Relaxed structures from a DFT study of an adlayer of Cp on Al/Ni-terminated NiAl(110)

They can include metastable forms and reference structures, such as a clean host or a free molecule. Learned potentials proposed many of the starting structures, and made any amorphous part.

A slab (Al32C5H5Ni32), relaxed in rev-vdW-DF2 with the first 32 atoms held:
74
Lattice="9.9787 0 0 -3.3262 9.408 0 0 0 25" pbc="T T F"
Ni 0 0 6
Al 2.495 0 6
Ni 4.989 0 6
Al 7.484 0 6
Al -0.832 2.352 6
Ni 1.663 2.352 6
Al 4.158 2.352 6
Ni 6.652 2.352 6
Ni -1.663 4.704 6
Al 0.832 4.704 6
Ni 3.326 4.704 6
Al 5.821 4.704 6
Al -2.495 7.056 6
Ni 0 7.056 6
Al 2.495 7.056 6
Ni 4.989 7.056 6
Al 0.832 1.176 8.037
Ni 3.326 1.176 8.037
Al 5.821 1.176 8.037
Ni 8.316 1.176 8.037
Ni 0 3.528 8.037
Al 2.495 3.528 8.037
Ni 4.989 3.528 8.037
Al 7.484 3.528 8.037
Al -0.832 5.88 8.037
Ni 1.663 5.88 8.037
Al 4.158 5.88 8.037
Ni 6.653 5.88 8.037
Ni -1.663 8.232 8.037
Al 0.832 8.232 8.037
Ni 3.326 8.232 8.037
Al 5.821 8.232 8.037
Ni 0.004 0.019 10.01
Al 2.49 0.003 10.039
Ni 1.647 2.342 10.01
Al 4.145 2.357 10.025
Ni 6.655 2.37 10.006
Al 9.141 2.356 10.038
Al 5.811 4.711 10.042
Ni 8.299 4.695 10.006
Al 7.475 7.066 10.025
Al 7.477 0.003 10.084
Al 0.827 4.71 10.084
Ni 3.307 4.739 10.095
Ni 0.008 7.044 10.062
Ni 4.95 7.063 10.095
Ni 1.678 9.404 10.062
Al 2.488 7.061 10.158
Ni 4.965 3.518 11.939
Ni 6.654 5.906 11.939
Ni 3.313 1.18 11.958
Ni 8.337 1.24 11.977
Ni -0.053 3.487 11.977
Ni -1.672 8.242 11.958
Al 5.817 1.26 12.097
Al 2.462 3.481 12.086
Al -0.911 5.856 12.097
Al 0.792 8.26 12.092
Al 5.853 8.279 12.086
Al 0.83 1.177 12.18
Al 7.452 3.551 12.169
Ni 1.533 5.832 12.16
Al 4.207 5.845 12.179
Ni 3.325 8.37 12.16
C 1.448 6.882 14.08
C 2.302 8.096 14.08
C 2.316 5.745 14.178
C 3.699 6.206 14.238
C 3.665 7.664 14.178
H 0.439 6.892 14.496
H 1.951 9.043 14.495
H 1.992 4.782 14.572
H 4.462 8.294 14.573
H 4.465 5.668 14.799

A slab (Al32C5H5Ni32), relaxed in rev-vdW-DF2 with the first 32 atoms held:
74
Lattice="9.9787 0 0 -3.3262 9.408 0 0 0 25" pbc="T T F"
Ni 0 0 6
Al 2.495 0 6
Ni 4.989 0 6
Al 7.484 0 6
Al -0.832 2.352 6
Ni 1.663 2.352 6
Al 4.158 2.352 6
Ni 6.652 2.352 6
Ni -1.663 4.704 6
Al 0.832 4.704 6
Ni 3.326 4.704 6
Al 5.821 4.704 6
Al -2.495 7.056 6
Ni 0 7.056 6
Al 2.495 7.056 6
Ni 4.989 7.056 6
Al 0.832 1.176 8.037
Ni 3.326 1.176 8.037
Al 5.821 1.176 8.037
Ni 8.316 1.176 8.037
Ni 0 3.528 8.037
Al 2.495 3.528 8.037
Ni 4.989 3.528 8.037
Al 7.484 3.528 8.037
Al -0.832 5.88 8.037
Ni 1.663 5.88 8.037
Al 4.158 5.88 8.037
Ni 6.653 5.88 8.037
Ni -1.663 8.232 8.037
Al 0.832 8.232 8.037
Ni 3.326 8.232 8.037
Al 5.821 8.232 8.037
Al 2.486 0.01 10.026
Ni 1.667 2.37 10.01
Al 4.153 2.355 10.039
Ni -1.66 4.723 10.006
Al 0.825 4.708 10.038
Ni 3.31 4.693 10.01
Al 5.808 4.71 10.026
Ni -0.016 7.047 10.006
Al 7.474 7.064 10.042
Ni 9.941 0.007 10.094
Ni 6.667 2.348 10.062
Al 9.14 2.355 10.084
Al 2.49 7.061 10.083
Ni 4.969 7.091 10.096
Ni 1.672 9.396 10.062
Al 7.477 0.005 10.158
Ni 6.628 5.872 11.939
Ni -1.661 8.259 11.94
Ni 3.318 1.186 11.959
Ni 4.976 3.532 11.958
Ni 0.021 3.592 11.977
Ni 1.61 5.837 11.977
Al 0.863 1.223 12.086
Al 5.782 1.204 12.092
Al 7.479 3.615 12.097
Al 4.125 5.832 12.086
Al 0.754 8.207 12.097
Ni 8.31 1.32 12.159
Al 2.493 3.528 12.18
Al -0.863 5.904 12.169
Ni 3.199 8.18 12.157
Al 5.87 8.2 12.178
C 7.272 1.037 14.075
C 3.108 9.22 14.078
C 8.641 0.624 14.175
C 3.991 8.096 14.178
C 5.368 8.575 14.237
H 6.91 1.98 14.49
H 2.099 9.216 14.493
H 9.427 1.265 14.575
H 3.681 7.128 14.57
H 6.142 8.047 14.798

A slab (Al32C5H5Ni32), relaxed in rev-vdW-DF2 with the first 32 atoms held:
74
Lattice="9.9787 0 0 -3.3262 9.408 0 0 0 25" pbc="T T F"
Ni 0 0 6
Al 2.495 0 6
Ni 4.989 0 6
Al 7.484 0 6
Al -0.832 2.352 6
Ni 1.663 2.352 6
Al 4.158 2.352 6
Ni 6.652 2.352 6
Ni -1.663 4.704 6
Al 0.832 4.704 6
Ni 3.326 4.704 6
Al 5.821 4.704 6
Al -2.495 7.056 6
Ni 0 7.056 6
Al 2.495 7.056 6
Ni 4.989 7.056 6
Al 0.832 1.176 8.037
Ni 3.326 1.176 8.037
Al 5.821 1.176 8.037
Ni 8.316 1.176 8.037
Ni 0 3.528 8.037
Al 2.495 3.528 8.037
Ni 4.989 3.528 8.037
Al 7.484 3.528 8.037
Al -0.832 5.88 8.037
Ni 1.663 5.88 8.037
Al 4.158 5.88 8.037
Ni 6.653 5.88 8.037
Ni -1.663 8.232 8.037
Al 0.832 8.232 8.037
Ni 3.326 8.232 8.037
Al 5.821 8.232 8.037
Ni -0.001 0.001 10.027
Ni 4.997 0.004 10.041
Al 7.493 0.015 10.034
Ni 1.651 2.346 10.013
Al 9.136 2.339 10.034
Al 4.151 2.364 10.039
Ni 6.64 2.361 10.024
Al 5.808 4.706 10.039
Ni 8.315 4.696 10.041
Ni 4.991 7.069 10.012
Al 2.494 -0.001 10.051
Al 0.83 4.715 10.089
Ni 3.301 4.722 10.062
Al -2.494 7.057 10.051
Al 2.484 7.054 10.089
Ni 0.007 7.052 10.159
Ni -0.05 3.459 11.949
Ni 3.376 8.302 11.949
Ni 3.332 1.198 11.958
Ni 8.315 1.176 11.981
Ni 4.969 3.542 11.975
Ni 6.634 5.867 11.957
Ni -1.657 8.228 11.971
Al 2.478 3.497 12.11
Ni 1.659 5.885 12.11
Al 4.182 5.907 12.109
Al 0.835 1.165 12.156
Al 5.819 1.208 12.155
Al 7.453 3.519 12.155
Al -0.883 5.848 12.194
Al 5.833 8.232 12.156
Al 0.845 8.292 12.195
C 1.353 6.111 14.307
H 2.23 5.505 14.537
C 0.001 5.644 14.479
C 1.312 7.542 14.483
H -0.281 4.596 14.583
H 2.192 8.175 14.594
C -0.839 6.76 14.688
C -0.029 7.932 14.691
H -1.912 6.729 14.864
H -0.378 8.947 14.868

A slab (Al32C5H5Ni32), relaxed in rev-vdW-DF2 with the first 32 atoms held:
74
Lattice="9.9787 0 0 -3.3262 9.408 0 0 0 25" pbc="T T F"
Ni 0 0 6
Al 2.495 0 6
Ni 4.989 0 6
Al 7.484 0 6
Al -0.832 2.352 6
Ni 1.663 2.352 6
Al 4.158 2.352 6
Ni 6.652 2.352 6
Ni -1.663 4.704 6
Al 0.832 4.704 6
Ni 3.326 4.704 6
Al 5.821 4.704 6
Al -2.495 7.056 6
Ni 0 7.056 6
Al 2.495 7.056 6
Ni 4.989 7.056 6
Al 0.832 1.176 8.037
Ni 3.326 1.176 8.037
Al 5.821 1.176 8.037
Ni 8.316 1.176 8.037
Ni 0 3.528 8.037
Al 2.495 3.528 8.037
Ni 4.989 3.528 8.037
Al 7.484 3.528 8.037
Al -0.832 5.88 8.037
Ni 1.663 5.88 8.037
Al 4.158 5.88 8.037
Ni 6.653 5.88 8.037
Ni -1.663 8.232 8.037
Al 0.832 8.232 8.037
Ni 3.326 8.232 8.037
Al 5.821 8.232 8.037
Ni 0.012 0.006 10.013
Al 2.506 0.013 10.035
Al 4.149 2.337 10.034
Ni 6.645 2.349 10.041
Ni 1.664 2.351 10.027
Ni 3.324 4.691 10.012
Ni 0.001 7.065 10.041
Al 2.508 7.054 10.039
Ni 1.675 9.4 10.024
Al 4.165 9.396 10.04
Al -0.831 2.353 10.051
Al 0.831 4.703 10.05
Al 5.831 4.706 10.089
Ni 5.014 7.038 10.062
Al 7.485 7.045 10.089
Ni 8.308 4.708 10.159
Ni 4.939 3.458 11.948
Ni -1.613 8.302 11.949
Ni 3.327 1.177 11.981
Ni 8.31 1.155 11.958
Ni -0.007 3.532 11.971
Ni 1.682 5.894 11.957
Ni 3.346 8.218 11.975
Al 4.133 5.853 12.108
Ni 6.654 5.873 12.11
Al 5.836 8.264 12.11
Al 5.823 1.145 12.155
Al 0.828 1.187 12.157
Al 2.482 3.528 12.157
Al 7.469 3.469 12.198
Al -0.78 5.912 12.191
Al 0.863 8.242 12.155
C 6.944 5.624 14.307
C 7.051 4.197 14.491
C -1.705 6.154 14.469
H 6.042 6.191 14.537
H 6.201 3.527 14.617
H -1.469 7.214 14.559
C 8.409 3.871 14.696
C -0.813 5.077 14.679
H 8.806 2.873 14.874
H 0.258 5.16 14.853

A slab (Al32C5H5Ni32), relaxed in rev-vdW-DF2 with the first 32 atoms held:
74
Lattice="9.9787 0 0 -3.3262 9.408 0 0 0 25" pbc="T T F"
Ni 0 0 6
Al 2.495 0 6
Ni 4.989 0 6
Al 7.484 0 6
Al -0.832 2.352 6
Ni 1.663 2.352 6
Al 4.158 2.352 6
Ni 6.652 2.352 6
Ni -1.663 4.704 6
Al 0.832 4.704 6
Ni 3.326 4.704 6
Al 5.821 4.704 6
Al -2.495 7.056 6
Ni 0 7.056 6
Al 2.495 7.056 6
Ni 4.989 7.056 6
Al 0.832 1.176 8.037
Ni 3.326 1.176 8.037
Al 5.821 1.176 8.037
Ni 8.316 1.176 8.037
Ni 0 3.528 8.037
Al 2.495 3.528 8.037
Ni 4.989 3.528 8.037
Al 7.484 3.528 8.037
Al -0.832 5.88 8.037
Ni 1.663 5.88 8.037
Al 4.158 5.88 8.037
Ni 6.653 5.88 8.037
Ni -1.663 8.232 8.037
Al 0.832 8.232 8.037
Ni 3.326 8.232 8.037
Al 5.821 8.232 8.037
Ni 4.99 0.008 10.041
Al -0.826 2.34 10.038
Ni 6.664 2.343 10.024
Ni 1.674 2.359 10.012
Al 4.169 2.365 10.034
Ni 3.327 4.703 10.027
Al 5.813 4.689 10.035
Ni 8.307 4.7 10.041
Ni 4.988 7.043 10.014
Al 4.171 9.405 10.04
Al 0.832 4.705 10.05
Al -2.483 7.059 10.09
Al 2.495 7.055 10.051
Ni -3.301 9.391 10.061
Al -0.83 9.398 10.089
Ni -0.005 7.062 10.16
Ni 3.375 1.246 11.948
Ni 6.604 5.81 11.95
Ni 8.335 1.163 11.975
Ni -0.007 3.504 11.956
Ni 4.988 3.527 11.981
Ni 1.658 5.886 11.972
Ni 3.344 8.244 11.958
Al 0.849 1.208 12.108
Ni -1.654 8.234 12.11
Al 5.797 8.208 12.11
Al 5.85 1.184 12.155
Al 2.49 3.539 12.156
Al 7.484 3.495 12.154
Al -0.844 5.819 12.189
Al 4.146 5.88 12.156
Al 0.882 8.266 12.201
C -1.306 8.057 14.31
H 7.621 6.088 14.541
C -1.416 6.631 14.461
C 0.089 8.379 14.499
H -2.116 8.75 14.537
H 0.475 9.389 14.639
C -0.123 6.097 14.669
C 0.803 7.178 14.699
H 0.116 5.05 14.842
H 1.873 7.095 14.877

A slab (Al32C10H10Ni32), relaxed in rev-vdW-DF2 with the first 32 atoms held:
84
Lattice="9.9787 0 0 -3.3262 9.408 0 0 0 25" pbc="T T F"
Ni 0 0 6
Al 2.495 0 6
Ni 4.989 0 6
Al 7.484 0 6
Al -0.832 2.352 6
Ni 1.663 2.352 6
Al 4.158 2.352 6
Ni 6.652 2.352 6
Ni -1.663 4.704 6
Al 0.832 4.704 6
Ni 3.326 4.704 6
Al 5.821 4.704 6
Al -2.495 7.056 6
Ni 0 7.056 6
Al 2.495 7.056 6
Ni 4.989 7.056 6
Al 0.832 1.176 8.037
Ni 3.326 1.176 8.037
Al 5.821 1.176 8.037
Ni 8.316 1.176 8.037
Ni 0 3.528 8.037
Al 2.495 3.528 8.037
Ni 4.989 3.528 8.037
Al 7.484 3.528 8.037
Al -0.832 5.88 8.037
Ni 1.663 5.88 8.037
Al 4.158 5.88 8.037
Ni 6.653 5.88 8.037
Ni -1.663 8.232 8.037
Al 0.832 8.232 8.037
Ni 3.326 8.232 8.037
Al 5.821 8.232 8.037
Al 2.496 -0.001 10.016
Ni 9.964 0.023 10.041
Al 4.153 2.342 9.993
Ni 1.636 2.357 10.041
Al 5.822 4.703 10.026
Ni 0.029 7.049 10.041
Al -2.487 7.064 9.993
Ni 1.679 9.383 10.041
Ni 6.692 2.357 10.07
Al 9.145 2.353 10.136
Al 0.833 4.703 10.101
Ni 3.321 4.741 10.069
Ni 8.323 4.665 10.07
Ni 4.953 7.048 10.069
Al 2.499 7.053 10.137
Al 4.158 9.406 10.102
Ni 3.327 1.173 11.938
Ni 4.959 3.48 11.895
Ni 6.687 5.924 11.895
Ni -1.66 8.232 11.938
Al 5.779 1.205 12.048
Al 2.542 3.496 12.046
Al -0.874 5.909 12.047
Al 5.867 8.198 12.047
Al 0.887 1.137 12.083
Al 0.78 8.268 12.083
Ni 8.341 1.105 12.159
Ni 0.075 3.527 12.158
Al 7.39 3.594 12.169
Al 4.256 5.811 12.167
Ni 1.594 5.877 12.16
Ni 3.306 8.294 12.161
C 9.294 1.339 14.09
C 0.171 2.55 14.09
C 1.504 6.846 14.095
C 2.362 8.055 14.096
C 7.93 1.774 14.165
C 7.895 3.237 14.218
C -0.694 3.691 14.165
C 2.367 5.704 14.168
C 3.758 6.155 14.22
C 3.725 7.617 14.17
H 9.649 0.394 14.504
H 1.181 2.531 14.503
H 0.494 6.867 14.508
H 2.008 9 14.51
H 7.125 1.158 14.566
H -0.381 4.655 14.564
H 2.052 4.738 14.565
H 4.532 8.232 14.566
H 7.142 3.769 14.803
H 4.513 5.619 14.798

A slab (Al32C10H10Ni32), relaxed in rev-vdW-DF2 with the first 32 atoms held:
84
Lattice="9.9787 0 0 -3.3262 9.408 0 0 0 25" pbc="T T F"
Ni 0 0 6
Al 2.495 0 6
Ni 4.989 0 6
Al 7.484 0 6
Al -0.832 2.352 6
Ni 1.663 2.352 6
Al 4.158 2.352 6
Ni 6.652 2.352 6
Ni -1.663 4.704 6
Al 0.832 4.704 6
Ni 3.326 4.704 6
Al 5.821 4.704 6
Al -2.495 7.056 6
Ni 0 7.056 6
Al 2.495 7.056 6
Ni 4.989 7.056 6
Al 0.832 1.176 8.037
Ni 3.326 1.176 8.037
Al 5.821 1.176 8.037
Ni 8.316 1.176 8.037
Ni 0 3.528 8.037
Al 2.495 3.528 8.037
Ni 4.989 3.528 8.037
Al 7.484 3.528 8.037
Al -0.832 5.88 8.037
Ni 1.663 5.88 8.037
Al 4.158 5.88 8.037
Ni 6.653 5.88 8.037
Ni -1.663 8.232 8.037
Al 0.832 8.232 8.037
Ni 3.326 8.232 8.037
Al 5.821 8.232 8.037
Al 2.471 0.005 10.002
Ni 4.995 0.008 10.035
Ni 9.934 0.004 10.046
Ni 6.647 2.342 10.032
Al 4.131 2.372 10.024
Al 5.808 4.724 10.002
Ni 0.003 7.047 10.049
Ni 4.971 7.096 10.044
Al 7.469 7.067 10.018
Al 7.469 0.009 10.106
Ni 1.632 2.394 10.083
Al 9.127 2.358 10.104
Ni -1.655 4.705 10.05
Al 0.819 4.713 10.143
Ni 3.276 4.723 10.086
Al 2.484 7.077 10.11
Ni 3.275 1.158 11.919
Ni 4.989 3.581 11.92
Ni 6.624 5.905 11.935
Ni -1.695 8.25 11.935
Al 0.816 1.158 12.05
Ni 8.242 1.21 12.127
Al 5.704 1.259 12.06
Al 7.395 3.58 12.074
Al -0.906 5.932 12.088
Al 4.171 5.904 12.054
Al 0.752 8.292 12.076
Ni 3.265 8.306 12.145
Ni -0.115 3.525 12.159
Al 2.553 3.486 12.162
Ni 1.64 5.979 12.158
Al 5.849 8.212 12.164
C 6.829 0.422 14.098
C -0.161 4.513 14.092
C 0.717 5.709 14.097
C 0.688 3.358 14.164
C 2.078 3.788 14.224
C 2.071 5.244 14.171
C 8.17 0.937 14.263
H 5.943 1.028 14.331
C 3.526 8.4 14.286
H -1.167 4.542 14.514
H 0.384 6.658 14.52
H 8.361 1.957 14.592
H 0.367 2.394 14.555
H 2.9 5.835 14.553
H 2.652 7.839 14.61
C 4.885 8.057 14.629
C 5.669 9.216 14.616
H 2.838 3.229 14.772
H -3.245 9.255 14.845
H 5.245 7.056 14.868

A slab (Al32C10H10Ni32), relaxed in rev-vdW-DF2 with the first 32 atoms held:
84
Lattice="9.9787 0 0 -3.3262 9.408 0 0 0 25" pbc="T T F"
Ni 0 0 6
Al 2.495 0 6
Ni 4.989 0 6
Al 7.484 0 6
Al -0.832 2.352 6
Ni 1.663 2.352 6
Al 4.158 2.352 6
Ni 6.652 2.352 6
Ni -1.663 4.704 6
Al 0.832 4.704 6
Ni 3.326 4.704 6
Al 5.821 4.704 6
Al -2.495 7.056 6
Ni 0 7.056 6
Al 2.495 7.056 6
Ni 4.989 7.056 6
Al 0.832 1.176 8.037
Ni 3.326 1.176 8.037
Al 5.821 1.176 8.037
Ni 8.316 1.176 8.037
Ni 0 3.528 8.037
Al 2.495 3.528 8.037
Ni 4.989 3.528 8.037
Al 7.484 3.528 8.037
Al -0.832 5.88 8.037
Ni 1.663 5.88 8.037
Al 4.158 5.88 8.037
Ni 6.653 5.88 8.037
Ni -1.663 8.232 8.037
Al 0.832 8.232 8.037
Ni 3.326 8.232 8.037
Al 5.821 8.232 8.037
Al 2.471 0.006 10.002
Ni 4.995 0.009 10.033
Ni 9.934 0.005 10.045
Ni 6.646 2.344 10.034
Al 4.13 2.371 10.024
Ni -1.655 4.705 10.05
Al 5.807 4.725 10.002
Ni 0.002 7.048 10.05
Ni 4.97 7.097 10.045
Al 7.469 7.067 10.018
Al 7.47 0.011 10.107
Ni 1.63 2.393 10.085
Al 9.124 2.357 10.107
Al 0.818 4.713 10.143
Ni 3.275 4.721 10.085
Al 2.483 7.076 10.106
Ni 3.274 1.157 11.92
Ni 4.989 3.583 11.919
Ni 6.623 5.906 11.935
Ni -1.697 8.251 11.935
Al 0.813 1.157 12.053
Ni 8.231 1.211 12.137
Al 5.702 1.259 12.06
Al 7.397 3.583 12.075
Al -0.906 5.933 12.088
Al 4.17 5.903 12.052
Al 0.751 8.295 12.075
Ni 3.266 8.298 12.134
Ni -0.109 3.523 12.16
Al 2.553 3.486 12.162
Ni 1.635 5.985 12.158
Al 5.848 8.213 12.164
C 6.85 0.455 14.1
C -0.156 4.503 14.094
C 0.705 5.713 14.092
C 0.711 3.362 14.168
C 2.095 3.813 14.223
C 2.067 5.268 14.165
C 8.199 0.937 14.277
H 5.975 1.077 14.331
C 3.513 8.43 14.274
H -1.161 4.52 14.519
H 0.359 6.657 14.516
H 8.416 1.952 14.603
H 0.407 2.393 14.557
H 2.884 5.874 14.55
H 2.625 7.89 14.597
C 4.862 8.055 14.622
C 5.672 9.195 14.623
H 2.864 3.268 14.773
H 5.199 7.045 14.855
H -3.243 9.21 14.857

A slab (Al32C10H10Ni32), relaxed in rev-vdW-DF2 with the first 32 atoms held:
84
Lattice="9.9787 0 0 -3.3262 9.408 0 0 0 25" pbc="T T F"
Ni 0 0 6
Al 2.495 0 6
Ni 4.989 0 6
Al 7.484 0 6
Al -0.832 2.352 6
Ni 1.663 2.352 6
Al 4.158 2.352 6
Ni 6.652 2.352 6
Ni -1.663 4.704 6
Al 0.832 4.704 6
Ni 3.326 4.704 6
Al 5.821 4.704 6
Al -2.495 7.056 6
Ni 0 7.056 6
Al 2.495 7.056 6
Ni 4.989 7.056 6
Al 0.832 1.176 8.037
Ni 3.326 1.176 8.037
Al 5.821 1.176 8.037
Ni 8.316 1.176 8.037
Ni 0 3.528 8.037
Al 2.495 3.528 8.037
Ni 4.989 3.528 8.037
Al 7.484 3.528 8.037
Al -0.832 5.88 8.037
Ni 1.663 5.88 8.037
Al 4.158 5.88 8.037
Ni 6.653 5.88 8.037
Ni -1.663 8.232 8.037
Al 0.832 8.232 8.037
Ni 3.326 8.232 8.037
Al 5.821 8.232 8.037
Ni 4.994 0.017 10.009
Ni 6.631 2.324 9.992
Al 4.15 2.354 10.025
Ni 3.305 4.706 10.017
Al 2.5 7.081 10.003
Al 4.146 9.396 10.016
Al 2.483 0.003 10.075
Al -0.835 2.36 10.059
Ni 1.655 2.38 10.116
Ni -1.661 4.723 10.137
Al 0.818 4.705 10.07
Al 5.826 4.704 10.059
Al -2.493 7.05 10.135
Ni 5.013 7.037 10.056
Ni -0.023 7.076 10.079
Ni -3.314 9.401 10.08
Ni 8.246 1.118 11.927
Ni 4.95 3.492 11.949
Ni 1.715 5.98 11.907
Ni 3.332 1.243 11.959
Al 7.424 3.446 12.041
Ni 3.319 8.242 11.961
Ni -0.008 3.505 12.06
Ni 6.565 5.794 12.138
Al -0.76 5.882 12.135
Al 4.12 5.869 12.089
Al 5.774 8.241 12.093
Ni -1.698 8.349 12.143
Al 0.857 8.3 12.085
Al 0.81 1.214 12.154
Al 5.8 1.177 12.195
Al 2.52 3.58 12.186
C -2.742 8.008 14.032
C 7.394 5.665 14.142
C 6.46 6.744 14.059
C -1.347 7.66 14.107
C 0.209 3.329 14.239
C -1.223 6.205 14.18
H -0.749 3.808 14.418
C 1.487 3.966 14.434
H 1.661 5.042 14.436
C 0.405 1.933 14.531
H 7.125 4.685 14.54
H 5.458 6.7 14.488
H -0.588 8.313 14.536
H -3.134 8.901 14.509
H -0.429 1.244 14.659
C 1.761 1.725 14.843
C 2.433 2.973 14.769
H -0.455 5.763 14.817
H 3.493 3.135 14.954
H 2.227 0.781 15.111

A slab (Al32C15H15Ni32), relaxed in rev-vdW-DF2 with the first 32 atoms held:
94
Lattice="9.9787 0 0 -3.3262 9.408 0 0 0 25" pbc="T T F"
Ni 0 0 6
Al 2.495 0 6
Ni 4.989 0 6
Al 7.484 0 6
Al -0.832 2.352 6
Ni 1.663 2.352 6
Al 4.158 2.352 6
Ni 6.652 2.352 6
Ni -1.663 4.704 6
Al 0.832 4.704 6
Ni 3.326 4.704 6
Al 5.821 4.704 6
Al -2.495 7.056 6
Ni 0 7.056 6
Al 2.495 7.056 6
Ni 4.989 7.056 6
Al 0.832 1.176 8.037
Ni 3.326 1.176 8.037
Al 5.821 1.176 8.037
Ni 8.316 1.176 8.037
Ni 0 3.528 8.037
Al 2.495 3.528 8.037
Ni 4.989 3.528 8.037
Al 7.484 3.528 8.037
Al -0.832 5.88 8.037
Ni 1.663 5.88 8.037
Al 4.158 5.88 8.037
Ni 6.653 5.88 8.037
Ni -1.663 8.232 8.037
Al 0.832 8.232 8.037
Ni 3.326 8.232 8.037
Al 5.821 8.232 8.037
Al 2.521 0.012 10.046
Al 4.153 2.311 10.033
Al 0.832 4.684 10.03
Ni 3.368 4.696 10.009
Al 2.53 7.045 10.011
Ni 0.042 7.101 10.033
Ni 6.67 2.331 10.059
Al 9.148 2.339 10.119
Ni 1.669 2.352 10.068
Al 5.846 4.706 10.065
Ni 8.312 4.659 10.107
Al -2.465 7.04 10.075
Ni 5.025 7.025 10.104
Ni 1.659 9.387 10.057
Al 4.188 9.407 10.056
Ni 6.661 9.38 10.079
Ni 4.977 3.45 11.905
Ni 1.716 5.873 11.901
Ni 3.37 8.174 11.941
Al 0.825 1.185 12.016
Al -0.769 5.889 11.993
Ni -1.546 8.263 12.005
Al 5.842 1.116 12.067
Ni 3.343 1.167 12.104
Al 7.445 3.496 12.122
Ni 0.097 3.599 12.129
Al 2.55 3.555 12.056
Ni 6.683 5.879 12.084
Al 5.872 8.158 12.145
Ni 8.369 1.005 12.155
Al 4.142 5.836 12.177
Al 0.953 8.157 12.196
H -1.436 8.341 13.923
C 9.474 1.393 14.023
C 0.195 2.704 14.047
C -0.413 8.759 14.048
C 8.055 1.658 14.108
C -0.803 3.72 14.133
C 7.85 3.105 14.179
C 3.166 0.765 14.28
H 5.012 4.253 14.317
C 6.428 6.009 14.302
H 2.369 1.495 14.38
C 5.156 5.333 14.378
H -0.066 0.52 14.506
H 1.172 2.84 14.51
H -0.59 4.717 14.524
H 7.387 5.53 14.473
H 7.345 0.963 14.555
C 0.669 8.034 14.647
C 4.166 6.281 14.73
H 0.746 6.95 14.707
C 6.178 7.369 14.696
H 7.056 3.516 14.805
H 3.105 6.077 14.861
C 4.81 7.53 14.936
H 6.956 8.086 14.943
C 4.368 0.852 15.042
H 4.327 8.455 15.231
C 1.532 8.973 15.263
H 4.806 1.78 15.409
H 2.425 8.716 15.826

A slab (Al32C15H15Ni32), relaxed in rev-vdW-DF2 with the first 32 atoms held:
94
Lattice="9.9787 0 0 -3.3262 9.408 0 0 0 25" pbc="T T F"
Ni 0 0 6
Al 2.495 0 6
Ni 4.989 0 6
Al 7.484 0 6
Al -0.832 2.352 6
Ni 1.663 2.352 6
Al 4.158 2.352 6
Ni 6.652 2.352 6
Ni -1.663 4.704 6
Al 0.832 4.704 6
Ni 3.326 4.704 6
Al 5.821 4.704 6
Al -2.495 7.056 6
Ni 0 7.056 6
Al 2.495 7.056 6
Ni 4.989 7.056 6
Al 0.832 1.176 8.037
Ni 3.326 1.176 8.037
Al 5.821 1.176 8.037
Ni 8.316 1.176 8.037
Ni 0 3.528 8.037
Al 2.495 3.528 8.037
Ni 4.989 3.528 8.037
Al 7.484 3.528 8.037
Al -0.832 5.88 8.037
Ni 1.663 5.88 8.037
Al 4.158 5.88 8.037
Ni 6.653 5.88 8.037
Ni -1.663 8.232 8.037
Al 0.832 8.232 8.037
Ni 3.326 8.232 8.037
Al 5.821 8.232 8.037
Al 2.504 0.019 10.012
Al 4.154 2.323 9.997
Ni 3.352 4.689 10.004
Al 2.503 7.046 10.018
Ni 0.028 7.091 10.019
Ni 9.963 0.006 10.081
Ni 6.678 2.34 10.063
Al -0.834 2.36 10.137
Ni 1.636 2.381 10.052
Ni -1.661 4.697 10.142
Al 0.825 4.707 10.054
Al 5.833 4.7 10.06
Al -2.491 7.048 10.05
Ni 5.006 7.023 10.102
Ni 1.641 9.362 10.052
Al 4.167 9.407 10.06
Ni 3.327 1.172 11.949
Ni 4.932 3.436 11.899
Ni 1.687 5.933 11.93
Ni 3.305 8.173 11.929
Ni -1.595 8.3 11.902
Al 5.802 1.135 12.044
Ni 6.653 5.889 12.041
Ni 8.342 1.039 12.135
Al 0.873 1.175 12.093
Al 7.412 3.523 12.13
Ni 0.083 3.627 12.138
Al 2.529 3.551 12.091
Al -0.782 5.975 12.055
Al 5.835 8.183 12.15
Al 4.114 5.831 12.172
Al 0.825 8.247 12.539
C 9.402 1.381 14.023
C 0.189 2.653 14.049
C 8.003 1.717 14.1
C -0.756 3.723 14.134
C 7.867 3.17 14.171
C 6.475 6.055 14.182
H 5.029 4.343 14.437
C 5.204 5.419 14.423
H 7.436 5.59 14.383
H -0.171 0.491 14.499
H 7.252 1.06 14.539
H 1.188 2.702 14.487
H -0.505 4.706 14.536
C 6.279 7.46 14.451
H -2.857 8.14 14.57
H 2.288 8.501 14.605
C 1.205 8.371 14.684
H 7.097 3.608 14.808
C 4.268 6.41 14.779
C 4.936 7.662 14.816
H 3.835 1.087 15.007
H 1.06 6.143 15.028
H 3.223 6.241 15.027
H 4.485 8.606 15.109
C 3.659 0.022 15.152
C 0.616 7.13 15.152
C -0.576 7.429 15.797
C -0.749 8.849 15.796
H -1.263 6.71 16.242
H -1.587 9.384 16.245
